Relaxed surfaces of MgHg4Se5 (I-4)

Miller indices refer to the conventional cell with roughly a = 9.6 Å, c = 6.1 Å. A slab's termination, or an adsorbate's site, needn't be the most stable one. Unless it was free, the lattice is the bulk crystal's, which may come from another functional.

A (100) slab (12 Hg, 3 Mg and 15 Se atoms), relaxed in r2SCAN+rVV10:
30
Lattice="6.0985 0 0 0 9.6438 0 0 0 29.7039" pbc="T T F"
Se 4.822 8.572 8.136
Hg 3.047 0.583 8.49
Se 1.234 2.124 9.067
Hg 3.481 6.866 9.697
Se 4.747 4.64 9.799
Mg 0.031 0.069 10.091
Hg 2.935 3.125 10.934
Se 1.415 7.711 11.01
Se 4.5 0.977 11.871
Hg 5.947 5.595 11.928
Hg 3.027 8.68 12.937
Se 1.543 3.873 13.029
Hg 6.012 1.891 13.821
Se 4.533 6.703 13.901
Se 1.472 0 14.852
Mg 3.068 4.822 14.852
Se 4.533 2.941 15.803
Hg 6.012 7.753 15.883
Se 1.543 5.771 16.675
Hg 3.027 0.964 16.767
Hg 5.947 4.048 17.776
Se 4.5 8.666 17.832
Se 1.415 1.933 18.693
Hg 2.935 6.519 18.77
Mg 0.031 9.575 19.613
Se 4.747 5.004 19.905
Hg 3.481 2.778 20.007
Se 1.234 7.52 20.637
Hg 3.047 9.061 21.213
Se 4.822 1.071 21.568

A (132) slab (20 Hg, 5 Mg and 25 Se atoms), relaxed in r2SCAN+rVV10 with the first 10 atoms held:
50
Lattice="7.4699 0 0 -2.4911 17.6064 0 0 0 23.0775" pbc="T T F"
Se 2.49 0.881 11.537
Hg 2.472 3.539 11.542
Se 5.004 4.368 11.473
Hg 5.003 7.033 11.542
Hg 0.007 10.575 11.516
Se 2.499 11.52 11.549
Mg 2.489 14.086 11.537
Se 4.909 14.936 11.523
Se 0.036 7.912 11.605
Hg 4.967 17.589 11.55
Se 2.526 0.849 6.982
Se 0.065 7.964 7.009
Se 2.473 11.382 6.999
Se 5.032 14.925 6.998
Se 5.112 4.306 7.121
Hg 2.828 3.307 7.801
Hg 5.342 6.792 7.774
Mg 0.288 10.364 7.751
Hg 2.798 13.846 7.762
Hg -2.206 17.395 7.767
Hg 3.628 0.052 9.218
Hg 1.148 7.138 9.244
Hg 3.609 10.637 9.247
Mg 6.199 3.537 9.31
Hg -1.32 14.148 9.252
Se 6.151 0.968 9.431
Se 1.13 4.45 9.409
Se 3.689 7.968 9.423
Se -1.294 11.458 9.361
Se 1.216 14.988 9.493
Se -1.312 11.509 13.646
Se 1.233 14.966 13.595
Se 6.174 0.909 13.71
Se 1.18 4.494 13.666
Se 3.629 7.955 13.652
Hg 3.636 0.027 13.844
Hg 6.113 3.594 13.8
Mg 1.22 7.065 13.767
Hg -1.331 14.188 13.837
Hg 3.639 10.635 13.853
Hg 2.79 3.278 15.323
Hg 5.324 6.826 15.273
Hg 0.322 10.322 15.279
Hg 2.839 13.866 15.339
Mg -2.208 17.412 15.317
Se 0.131 7.83 15.956
Se 2.475 0.811 16.06
Se 5.025 4.359 16.065
Se 2.536 11.412 16.112
Se 5.058 15.014 16.073

A (210) slab (20 Hg, 5 Mg and 25 Se atoms), relaxed in r2SCAN+rVV10:
50
Lattice="6.0985 0 0 0 21.5642 0 0 0 23.0527" pbc="T T F"
Se 4.499 8.704 6.979
Se 4.582 17.216 6.981
Se 4.577 21.56 6.954
Se 4.704 4.324 7.077
Se 4.583 12.88 7.054
Hg 3.412 2.185 7.748
Hg 3.422 6.456 7.742
Hg 3.382 19.392 7.742
Mg 3.34 10.805 7.76
Hg 3.356 15.062 7.775
Hg 5.962 8.689 9.145
Hg 5.939 17.249 9.226
Hg 5.925 21.549 9.207
Mg 6.024 4.318 9.278
Se 1.355 6.459 9.346
Se 1.361 2.186 9.355
Se 1.453 10.813 9.416
Hg 5.838 12.916 9.355
Se 1.375 15.071 9.449
Se 1.433 19.406 9.46
Se 4.512 4.303 11.391
Hg 2.986 2.087 11.483
Hg 2.983 6.539 11.451
Se 4.607 8.626 11.526
Se 4.498 17.338 11.538
Mg 2.948 19.408 11.526
Se 4.498 21.477 11.514
Hg 2.983 10.712 11.602
Hg 2.986 15.164 11.569
Se 4.512 12.948 11.661
Se 1.375 2.181 13.604
Se 1.453 6.439 13.637
Se 1.433 19.409 13.593
Hg 5.838 4.335 13.698
Se 1.355 10.793 13.707
Se 1.361 15.066 13.697
Hg 5.939 0.002 13.827
Mg 6.024 12.933 13.775
Hg 5.925 17.267 13.846
Hg 5.962 8.563 13.908
Hg 3.356 2.189 15.277
Mg 3.34 6.446 15.292
Hg 3.422 10.796 15.311
Hg 3.412 15.066 15.305
Hg 3.382 19.424 15.311
Se 4.583 4.372 15.999
Se 4.704 12.928 15.976
Se 4.582 0.035 16.072
Se 4.499 8.548 16.073
Se 4.577 17.255 16.099
